Relaxed structures from a DFT study of In on As's site near the interface of Al2O3 on In-terminated InAs(001)

They can include metastable forms and reference structures, such as a clean host or a free molecule. Learned potentials proposed many of the starting structures, and made any amorphous part.

A periodic cell (Al62As39H2In49O104, charge +4), relaxed in r2SCAN:
256
Lattice="12.2171 0 0 0 12.2171 0 -0.1269 -0.2775 28.9809" pbc="T T T"
In 2.674 0.192 0.303
In 11.921 9.063 0.445
In 6.159 2.966 0.545
In 6.276 8.71 0.476
In 8.934 6.129 0.551
In 9.152 11.872 0.594
As 1.344 4.201 1.39
As 4.395 7.325 1.63
As 4.39 1.509 1.84
As 1.43 10.599 1.755
As 10.689 1.364 1.86
As 10.614 7.451 2.049
As 7.351 10.608 1.959
As 7.495 4.579 2.098
In 0.083 5.842 3.153
In 2.981 9.002 3.175
In 2.821 3.043 3.263
In 9.126 2.956 3.316
In 9.011 9.071 3.35
In -0.002 12.11 3.384
In 5.866 12.169 3.41
In 5.869 6.064 3.453
As 10.682 4.484 4.813
As 1.445 7.494 4.772
As 1.469 1.455 4.911
As 7.518 1.463 4.851
As 4.346 4.48 4.912
As 7.464 7.593 4.919
As 4.403 10.535 4.869
As 10.58 10.619 4.855
In 12.105 2.957 6.344
In 9.086 6.011 6.251
In 12.115 9.048 6.287
In 8.976 12.078 6.346
In 5.954 2.968 6.353
In 2.981 6.137 6.4
In 5.972 9.112 6.45
In 2.953 12.108 6.408
As 7.475 4.593 7.839
As 10.585 1.43 7.933
As 10.487 7.606 7.861
As 1.403 10.565 7.894
As 4.48 1.434 7.951
As 1.419 4.48 7.969
As 4.477 7.578 8.021
As 7.491 10.646 7.998
In 8.702 2.787 9.197
In 0.131 6.438 9.197
In 12.066 12.007 9.437
In 5.981 -0.044 9.547
In 3.063 3.021 9.504
In 5.996 6.023 9.531
In 8.977 9.078 9.512
In 2.985 9.183 9.493
In 11.642 3.476 10.04
As 1.368 1.457 10.943
As 1.47 7.641 11.04
As 10.527 10.61 11.003
As 7.486 1.546 11.107
As 4.507 4.496 11.107
As 7.487 7.545 11.05
As 4.474 10.665 11.094
In 9.043 -0.038 12.504
In 12.144 9.193 12.521
In 2.999 -0.014 12.638
In 2.997 6.109 12.56
In 5.886 8.97 12.672
In 5.976 3.009 12.757
In 0.203 2.446 13.112
In 8.496 6.588 13.319
As 7.439 10.729 13.955
As 1.513 4.443 14.076
As 10.813 7.605 14.074
As 1.233 10.904 14.055
As 10.488 1.244 14.342
As 4.514 1.393 14.298
As 4.381 7.49 14.266
H 7.632 7.82 14.286
As 7.303 4.541 14.425
In 9.237 9.401 15.291
In 2.916 9.446 15.373
In 8.838 2.838 15.637
In 0.054 5.972 15.59
In 3.275 3.242 15.665
In 6.048 11.958 15.842
In 11.897 11.939 16.095
O 4.747 10.123 16.226
O 7.332 1.473 16.256
O 11.091 10.006 16.335
In 6.032 5.827 16.511
O 10.636 5.462 16.604
O 4.124 4.805 16.72
O 6.847 7.887 16.665
O 1.593 6.616 16.94
Al 5.311 8.682 17.091
O 1.492 -0.046 17.218
O 8.354 10.205 17.197
O 2.433 2.55 17.444
O 1.88 9.465 17.39
O 4.436 7.224 17.501
O 9.432 3.031 17.612
O 7.858 5.305 17.58
Al 9.441 6.173 17.568
O 9.507 7.972 17.624
O 11.627 1.334 17.691
Al 3.168 5.973 17.759
Al 10.778 9.239 17.883
Al 7.305 1.383 18.006
Al 1.124 1.485 18.036
Al 7.797 8.655 17.972
O 6.134 0.05 18.085
Al 1.333 7.958 18.057
Al 2.007 10.956 18.363
O 6.024 9.501 18.525
O 8.813 0.683 18.609
Al 8.8 11.174 18.596
Al 8.432 3.969 18.731
Al 10.366 1.995 18.799
O 6.96 2.894 18.848
O 12.004 8.376 18.843
O 10.511 10.715 18.824
O 3.574 11.152 18.942
Al 5.249 11.072 18.993
Al 2.923 3.06 19.092
O 2.591 4.785 19.062
O 2.415 7.287 19.245
O 9.587 5.588 19.284
O 5.511 5.104 19.414
O 7.539 7.598 19.429
O 1.677 1.913 19.712
O 11.753 3.346 19.685
O 8.143 10.072 19.829
O 0.889 11.413 19.807
Al 6.257 6.492 20.015
O 4.321 2.578 20.075
O 9.356 3.147 20.112
Al 5.845 3.534 20.077
O 0.024 6.046 20.169
Al 11.326 11.468 20.182
O 10.781 0.927 20.349
Al 10.909 4.777 20.268
Al 6.578 9.095 20.335
Al 1.758 5.577 20.442
O 5.208 7.847 20.396
Al 11.631 7.706 20.53
Al 3.482 7.834 20.527
Al 8.952 6.584 20.747
O 9.892 8.08 20.828
O 5.627 10.654 20.759
Al 0.558 2.679 21.02
O 2.954 9.354 21.212
Al 1.659 -0.123 21.327
O 7.381 6.059 21.315
Al 9.978 2.151 21.437
Al 8.987 9.694 21.401
O 2.969 6.44 21.479
O 10.644 10.48 21.506
O 3.405 -0.026 21.556
O 5.972 1.016 21.633
Al 4.255 1.568 21.614
O 6.697 3.551 21.623
O 1.494 4.149 21.555
O 10.097 5.498 21.707
O 0.313 8.184 21.909
Al 4.11 10.533 21.918
O 7.403 8.791 21.983
O 1.006 1.281 22.091
O 8.317 11.19 22.248
O 11.334 2.797 22.347
Al 6.611 11.686 22.277
O 0.861 10.888 22.37
Al 1.651 9.285 22.477
O 8.759 1.682 22.553
Al 7.019 2.124 22.639
Al 7.018 5.128 22.768
O 3.856 2.613 22.912
Al 3.934 6.371 22.947
O 5.199 5.136 22.96
O 4.793 7.871 23.102
Al 11.464 10.761 23.075
O 5.375 10.843 23.164
Al 1.343 4.546 23.317
O -0.003 5.627 23.424
Al 6.497 8.122 23.417
Al 8.965 0.125 23.515
O 10.865 0.206 23.475
Al 0.003 1.58 23.548
O 8.49 4.424 23.492
Al 10.305 5.219 23.523
O 3.018 10.348 23.569
O 7.119 0.488 23.811
Al -0.002 7.463 23.77
O 1.781 8.187 23.823
Al 4.753 3.694 23.895
O 2.735 5.498 24.011
O 7.152 6.584 24.026
O 11.545 9.364 24.133
O 6.349 2.846 24.178
O 0.955 3.092 24.234
O 10.365 6.88 24.247
Al 4.26 11.278 24.425
O 4.509 0.655 25.04
O 6.546 9.044 24.993
Al 2.689 9.136 25.041
O 8.938 11.248 24.953
Al 8.358 3.617 25.072
O 0.731 0.819 25.167
O 10.128 4.104 25.182
Al 6.48 1.245 25.345
O 4.5 4.526 25.514
Al 7.466 10.431 25.571
Al 3.328 5.89 25.68
O 0.306 7.495 25.66
O 3.586 7.685 25.726
O 8.183 1.983 25.84
Al 1.309 2.414 25.827
Al 7.317 6.391 25.818
O 4.198 10.126 25.769
Al 11.999 9.27 25.879
Al 10.452 6.948 26.003
O 1.454 10.097 25.997
O 7.28 4.599 26.141
Al 5.193 8.389 26.211
O 6.444 11.715 26.249
O 11.406 10.923 26.366
Al 0.723 11.743 26.385
O 8.757 7.099 26.518
Al 4.093 1.387 26.601
Al 9.72 11.118 26.574
O 5.644 2.238 26.703
O 2.781 2.416 26.656
Al 5.666 4.047 26.743
Al 10.922 4.01 26.743
O 5.877 6.856 26.659
O 10.721 8.479 26.928
O 0.18 3.088 26.965
O 2.245 5.623 27.04
O 11.36 5.697 27.006
O 8.398 9.956 26.97
Al 0.718 6.575 27.149
Al 5.078 10.964 27.108
Al 8.726 1.779 27.548
O 4.015 -0.026 27.722
O 9.534 0.217 27.671
O 5.462 9.389 27.735
O 10.041 2.917 27.829
Al 9.089 8.565 27.78
O 0.959 0.357 27.957
H 9.075 4.988 28.102
O 5.009 4.251 28.374
O 0.917 7.571 28.518
In 11.882 2.018 28.731
O 7.575 1.568 28.824
In 3.15 5.155 28.964
O 8.021 7.747 28.972
O 9.998 9.787 28.96

A periodic cell (Al62As39H2In49O104, charge +4), relaxed in r2SCAN:
256
Lattice="12.2171 0 0 0 12.2171 0 -0.1269 -0.2775 28.9809" pbc="T T T"
In 2.683 0.182 0.306
In 6.168 2.951 0.547
In 8.945 6.111 0.527
In 6.287 8.698 0.473
In 11.931 9.056 0.452
In 9.159 11.865 0.595
As 1.358 4.184 1.399
As 4.407 7.31 1.625
As 4.4 1.494 1.84
As 1.439 10.59 1.758
As 10.699 1.347 1.868
As 10.621 7.425 2.033
As 7.365 10.589 1.96
As 7.517 4.566 2.084
In 0.085 5.827 3.157
In 2.992 8.988 3.168
In 9.137 2.948 3.319
In 2.836 3.021 3.278
In 9.027 9.044 3.341
In 5.888 6.042 3.438
In 0.006 12.089 3.399
In 5.875 12.149 3.406
As 7.54 1.429 4.841
As 10.694 4.465 4.823
As 1.478 7.465 4.762
As 1.464 1.447 4.923
As 4.374 4.47 4.904
As 7.466 7.582 4.912
As 4.4 10.529 4.866
As 10.585 10.584 4.859
In 9.085 6.001 6.234
In 5.939 2.896 6.327
In 12.183 9.047 6.263
In 12.11 2.951 6.386
In 2.948 6.055 6.417
In 5.968 9.098 6.434
In 2.954 12.101 6.417
In 9.035 12.096 6.362
As 7.476 4.545 7.834
As 10.601 1.407 7.913
As 1.428 4.464 7.943
As 10.521 7.593 7.859
As 1.41 10.563 7.922
As 4.465 1.427 7.982
As 4.446 7.574 7.982
As 7.473 10.664 7.958
In 8.8 2.74 9.193
In 0.144 6.297 9.215
In 9.016 9.164 9.441
In 12.094 12.072 9.444
In 2.986 3.011 9.507
In 5.906 5.983 9.466
In 2.989 9.161 9.511
In 5.973 -0.068 9.559
In 9.472 5.607 10.226
As 7.56 7.472 10.946
As 1.428 1.414 10.958
As 1.421 7.629 11.03
As 10.538 10.645 10.991
As 7.479 1.563 11.091
As 4.472 4.481 11.102
As 4.548 10.567 11.128
In 9.059 0.008 12.487
In 2.945 6.096 12.537
In 12.114 9.195 12.511
In 2.989 -0.053 12.568
In 5.94 2.987 12.747
In 5.913 8.929 12.862
In 0.211 2.458 12.998
In 8.435 6.583 13.408
As 7.468 10.779 13.969
As 1.245 10.87 14.047
As 1.483 4.437 14.07
As 10.747 7.623 14.083
H 7.376 7.835 14.104
As 10.526 1.273 14.322
As 4.471 1.371 14.285
As 4.318 7.415 14.303
As 7.266 4.507 14.447
In 9.286 9.506 15.315
In 2.905 9.426 15.383
In 8.864 2.83 15.637
In 0.042 5.966 15.588
In 3.256 3.244 15.657
In 6.018 11.993 15.838
In 11.937 11.956 16.07
O 4.754 10.106 16.201
O 7.346 1.477 16.255
O 11.117 10.025 16.356
O 10.618 5.461 16.591
In 6.025 5.808 16.551
O 6.866 7.885 16.643
O 4.112 4.795 16.729
O 1.587 6.616 16.939
Al 5.327 8.677 17.079
O 1.511 -0.045 17.221
O 8.375 10.211 17.211
O 2.436 2.55 17.445
O 1.882 9.462 17.398
O 4.456 7.214 17.501
O 9.448 3.03 17.615
O 7.864 5.304 17.59
Al 9.444 6.179 17.577
O 9.523 7.975 17.636
O 11.64 1.33 17.689
Al 3.167 5.974 17.767
Al 10.791 9.241 17.9
Al 7.317 1.38 18.004
Al 1.134 1.481 18.042
Al 7.809 8.653 17.962
O 6.136 0.054 18.079
Al 1.337 7.955 18.063
Al 2.017 10.953 18.367
O 6.039 9.499 18.511
O 8.822 0.684 18.616
Al 8.815 11.176 18.614
Al 8.447 3.965 18.735
Al 10.382 1.992 18.801
O 6.974 2.891 18.849
O 10.523 10.713 18.84
O 12.014 8.373 18.854
O 3.588 11.141 18.935
Al 5.262 11.067 18.989
Al 2.934 3.058 19.09
O 2.596 4.782 19.068
O 2.436 7.283 19.234
O 9.6 5.586 19.287
O 5.527 5.102 19.403
O 7.546 7.598 19.421
O 1.691 1.908 19.716
O 11.768 3.341 19.685
O 8.151 10.072 19.837
O 0.902 11.411 19.81
Al 6.27 6.491 20.013
O 4.333 2.577 20.072
O 9.373 3.148 20.116
Al 5.857 3.532 20.075
O 0.035 6.039 20.173
Al 11.341 11.464 20.195
Al 10.919 4.768 20.272
Al 6.59 9.091 20.332
O 10.793 0.924 20.352
O 5.218 7.845 20.391
Al 1.765 5.565 20.452
Al 11.64 7.698 20.538
Al 3.493 7.83 20.525
Al 8.966 6.577 20.754
O 9.9 8.075 20.834
O 5.637 10.648 20.753
Al 0.57 2.672 21.024
O 2.961 9.35 21.209
Al 1.671 -0.127 21.333
O 7.392 6.055 21.312
Al 9.99 2.146 21.441
Al 8.996 9.69 21.408
O 2.976 6.437 21.478
O 10.654 10.475 21.514
O 3.418 -0.031 21.552
O 5.984 1.012 21.631
Al 4.267 1.564 21.611
O 6.708 3.548 21.62
O 1.504 4.142 21.563
O 10.109 5.492 21.711
O 0.325 8.179 21.913
Al 4.121 10.527 21.915
O 7.412 8.784 21.981
O 1.017 1.276 22.096
O 11.345 2.793 22.349
O 8.327 11.185 22.254
Al 6.622 11.683 22.28
O 0.87 10.883 22.371
Al 1.662 9.281 22.48
O 8.769 1.677 22.554
Al 7.029 2.122 22.638
Al 7.027 5.125 22.77
O 3.868 2.609 22.908
Al 3.941 6.368 22.948
O 5.207 5.132 22.957
O 4.802 7.867 23.096
Al 11.474 10.756 23.083
O 5.385 10.838 23.161
Al 1.353 4.539 23.325
O 0.007 5.621 23.427
Al 6.505 8.118 23.417
Al 8.975 0.121 23.52
O 10.875 0.203 23.478
O 8.501 4.419 23.493
Al 10.316 5.213 23.528
Al 0.014 1.575 23.554
O 3.028 10.343 23.565
O 7.128 0.485 23.812
Al 0.01 7.457 23.773
O 1.794 8.181 23.823
Al 4.762 3.689 23.895
O 2.745 5.493 24.012
O 7.159 6.579 24.023
O 11.558 9.357 24.136
O 6.359 2.842 24.176
O 0.963 3.086 24.241
O 10.375 6.874 24.247
Al 4.27 11.273 24.423
O 4.517 0.65 25.037
O 6.555 9.039 24.991
Al 2.699 9.13 25.043
O 8.948 11.242 24.956
Al 8.368 3.612 25.074
O 0.741 0.813 25.17
O 10.137 4.098 25.187
Al 6.489 1.24 25.346
O 4.51 4.52 25.513
Al 7.475 10.424 25.572
Al 3.338 5.884 25.683
O 0.318 7.488 25.66
O 3.597 7.678 25.725
O 8.193 1.978 25.841
Al 1.315 2.408 25.834
Al 7.325 6.385 25.817
O 4.208 10.12 25.766
Al 12.011 9.263 25.883
Al 10.461 6.943 26.004
O 1.465 10.092 25.998
O 7.286 4.593 26.138
Al 5.203 8.383 26.212
O 6.452 11.709 26.246
O 11.417 10.917 26.366
Al 0.733 11.737 26.389
O 8.766 7.095 26.513
Al 4.1 1.38 26.599
Al 9.732 11.109 26.578
O 5.653 2.231 26.701
O 2.792 2.413 26.656
Al 5.674 4.039 26.744
O 5.887 6.851 26.659
Al 10.928 4.004 26.751
O 10.729 8.473 26.925
O 0.186 3.081 26.972
O 2.255 5.615 27.042
O 11.369 5.693 27.008
O 8.406 9.949 26.972
Al 5.086 10.959 27.108
Al 0.728 6.569 27.151
Al 8.737 1.77 27.55
O 4.022 -0.032 27.719
O 9.546 0.209 27.672
O 5.472 9.383 27.734
O 10.049 2.909 27.838
Al 9.1 8.559 27.781
O 0.97 0.353 27.958
H 9.07 4.987 28.064
O 5.018 4.239 28.375
O 0.928 7.572 28.514
In 11.893 2.011 28.742
O 7.581 1.549 28.82
In 3.158 5.137 28.966
O 8.032 7.736 28.968
O 10.008 9.781 28.957

A periodic cell (Al62As39H2In49O104, charge -1, net moment 1 μB), relaxed in r2SCAN:
256
Lattice="12.2171 0 0 0 12.2171 0 -0.1269 -0.2775 28.9809" pbc="T T T"
In 3.303 5.458 0.023
O 10.144 10.063 0.034
In 2.72 0.211 0.33
In 8.953 6.137 0.536
In 6.311 8.76 0.517
In 11.953 9.047 0.503
In 6.182 3.019 0.622
In 9.226 11.883 0.637
As 1.372 4.215 1.41
As 4.44 7.338 1.626
As 1.472 10.602 1.755
As 10.733 1.383 1.885
As 4.417 1.517 1.859
As 10.639 7.41 2.05
As 7.396 10.633 1.975
As 7.568 4.598 2.125
In 0.068 5.808 3.246
In 2.995 8.979 3.198
In 2.825 3.021 3.306
In 9.157 2.947 3.394
In 9.048 9.049 3.365
In 0.022 12.088 3.415
In 5.888 12.163 3.441
In 5.903 6.059 3.47
As 1.5 7.455 4.776
As 10.616 10.572 4.838
As 1.469 1.437 4.925
As 7.549 1.416 4.864
As 10.71 4.434 4.895
As 4.38 4.463 4.872
As 7.512 7.564 4.909
As 4.433 10.501 4.858
In 5.954 2.928 6.349
In 9.084 5.984 6.349
In 12.142 8.995 6.303
In 2.961 6.01 6.447
In 6.018 9.071 6.447
In 2.963 12.067 6.411
In 9.072 12.069 6.387
In 12.133 2.899 6.489
As 7.483 4.46 7.818
As 4.499 1.37 7.926
As 10.539 1.381 7.936
As 1.449 4.471 7.947
As 10.624 7.509 7.855
As 1.411 10.537 7.884
As 4.519 7.519 7.958
As 7.539 10.591 7.967
In 2.942 2.894 9.45
In 8.972 2.974 9.411
In 9.084 8.992 9.42
In 3.016 9.105 9.433
In 12.099 12.072 9.423
In 6.032 5.936 9.467
In 12.082 5.972 9.468
In 6.013 12.105 9.53
As 1.519 7.508 10.832
As 10.601 10.531 10.945
As 1.387 1.383 10.994
As 7.51 1.446 11.018
As 4.51 4.362 10.983
As 7.571 7.462 10.996
As 4.467 10.607 11.035
In 10.572 4.381 11.073
In 2.93 5.931 12.392
In 0.023 9.001 12.35
In 9.081 12.096 12.447
In 5.998 8.992 12.488
In 2.919 -0.066 12.57
In 5.968 2.878 12.646
In 12.073 2.787 12.712
In 8.982 5.998 12.742
As 4.383 7.469 13.915
As 10.83 7.489 13.909
As 7.486 10.63 13.922
As 1.504 4.38 14.033
As 1.367 10.573 14.007
As 10.623 1.144 14.233
As 4.414 1.361 14.241
As 7.367 4.502 14.258
In 9.216 9.152 15.166
In 8.743 2.554 15.347
In 0.016 5.905 15.521
In 2.927 9.111 15.495
In 3.191 3.245 15.642
In 5.657 5.97 15.705
H 8.221 7.712 15.679
In 5.865 11.844 15.691
In 11.966 11.679 15.801
O 7.168 1.297 16.008
O 4.72 10.059 16.144
O 11.005 9.86 16.287
O 3.987 4.978 16.62
O 10.843 5.084 16.701
O 1.353 6.662 17.036
O 6.363 7.502 16.992
O 3.756 7.665 17.14
O 1.214 0.05 17.244
Al 5.14 8.732 17.236
O 8.285 9.785 17.269
O 2.348 2.578 17.441
O 8.917 2.653 17.4
O 1.741 9.59 17.466
O 9.742 7.697 17.599
Al 7.952 8.042 17.571
O 11.428 1.65 17.727
Al 9.772 5.913 17.713
Al 2.999 6.077 17.66
Al 7.214 1.322 17.77
O 8.116 5.313 17.825
O 5.98 0.044 17.949
Al 10.738 9.156 17.866
Al 0.893 1.633 18.003
Al 1.32 8.049 18.135
O 8.63 0.435 18.428
Al 1.868 11.097 18.369
Al 8.66 10.93 18.523
Al 9.957 1.718 18.65
Al 8.174 3.744 18.552
O 5.71 9.59 18.624
O 6.676 2.764 18.72
O 10.418 10.637 18.801
O 12.005 8.46 18.944
O 2.563 4.839 19.031
Al 5.099 11.199 19.01
O 3.419 11.409 18.968
Al 2.829 3.094 19.082
O 2.436 7.331 19.302
O 7.613 7.676 19.34
O 5.49 5.11 19.446
O 9.992 5.88 19.456
O 1.486 2.086 19.696
O 9.131 2.961 19.841
Al 6.375 6.482 19.874
O 0.795 11.473 19.86
Al 5.763 3.518 20.049
O 8.04 10.211 19.962
O 4.195 2.618 20.133
Al 11.213 11.484 20.13
O 11.515 3.447 20.23
Al 6.581 9.144 20.211
O 10.626 0.907 20.257
O 0.215 6.215 20.368
O 5.281 7.798 20.356
Al 11.114 5.066 20.506
Al 1.893 5.651 20.482
Al 3.567 7.874 20.536
Al 11.643 7.845 20.601
Al 9.024 6.674 20.748
O 5.577 10.753 20.784
O 9.899 8.189 20.947
Al 0.597 2.764 21.187
O 7.456 6.082 21.238
Al 10.092 2.349 21.262
O 3.009 9.381 21.251
Al 1.621 -0.108 21.353
Al 8.946 9.752 21.432
O 3.073 6.493 21.515
O 10.637 10.537 21.526
O 3.373 0.024 21.618
O 5.959 1.078 21.642
O 6.701 3.585 21.568
O 1.591 4.22 21.632
Al 4.236 1.614 21.667
O 10.123 5.61 21.856
Al 4.133 10.601 21.949
O 0.305 8.288 22.01
O 7.371 8.823 21.956
O 1.037 1.313 22.147
Al 6.622 11.731 22.238
O 8.316 11.206 22.332
O 8.838 1.744 22.408
O 0.896 10.909 22.436
Al 1.704 9.323 22.524
Al 7.099 2.173 22.582
O 11.32 2.757 22.552
Al 7.078 5.168 22.699
O 3.897 2.667 22.977
O 5.273 5.179 22.984
Al 4.017 6.412 22.975
Al 11.478 10.761 23.083
O 4.827 7.925 23.157
O 5.41 10.918 23.195
Al 1.417 4.607 23.392
Al 6.539 8.172 23.398
Al 9.024 0.219 23.457
O 10.909 0.195 23.527
O 8.512 4.45 23.492
O 0.051 5.666 23.505
Al 0.003 1.58 23.611
Al 10.333 5.254 23.617
O 3.057 10.382 23.612
O 7.182 0.6 23.775
Al 0.025 7.516 23.825
Al 4.835 3.741 23.92
O 1.814 8.235 23.876
O 2.808 5.579 24.049
O 7.223 6.637 23.988
O 6.437 2.911 24.167
O 11.55 9.408 24.206
O 1.053 3.135 24.282
O 10.417 6.921 24.318
Al 4.298 11.323 24.453
O 4.531 0.704 25.047
O 6.597 9.092 24.985
O 8.963 11.358 24.952
Al 8.344 3.649 25.064
Al 2.715 9.187 25.088
O 0.745 0.864 25.223
O 10.114 4.173 25.237
Al 6.535 1.3 25.326
O 4.543 4.559 25.536
Al 7.522 10.481 25.544
Al 3.403 5.951 25.719
O 0.357 7.546 25.712
Al 7.357 6.435 25.784
O 3.61 7.752 25.786
O 4.243 10.173 25.797
O 8.223 2.031 25.862
Al 1.35 2.458 25.871
Al 12.023 9.309 25.94
O 1.481 10.149 26.044
O 7.302 4.65 26.141
Al 10.483 6.98 26.065
Al 5.241 8.446 26.205
O 6.487 11.758 26.22
O 11.428 10.958 26.438
Al 0.743 11.787 26.439
O 8.778 7.151 26.517
Al 4.141 1.423 26.618
O 5.893 6.886 26.592
Al 9.741 11.21 26.555
O 5.683 2.283 26.671
O 2.813 2.43 26.718
Al 10.931 4.046 26.787
Al 5.706 4.082 26.768
O 8.466 9.997 26.939
O 0.196 3.128 26.983
O 11.406 5.728 27.041
O 10.765 8.493 26.995
O 2.295 5.65 27.052
Al 5.148 11.007 27.124
Al 0.77 6.601 27.178
Al 8.747 1.83 27.582
O 4.081 0.009 27.735
O 9.533 0.258 27.698
O 5.545 9.427 27.732
Al 9.119 8.618 27.811
O 10.071 2.952 27.879
O 1.003 0.402 27.994
H 9.068 5.059 28.04
O 5.044 4.279 28.39
O 0.974 7.587 28.549
O 7.555 1.634 28.807
In 11.953 2.095 28.805
O 8.033 7.765 28.957
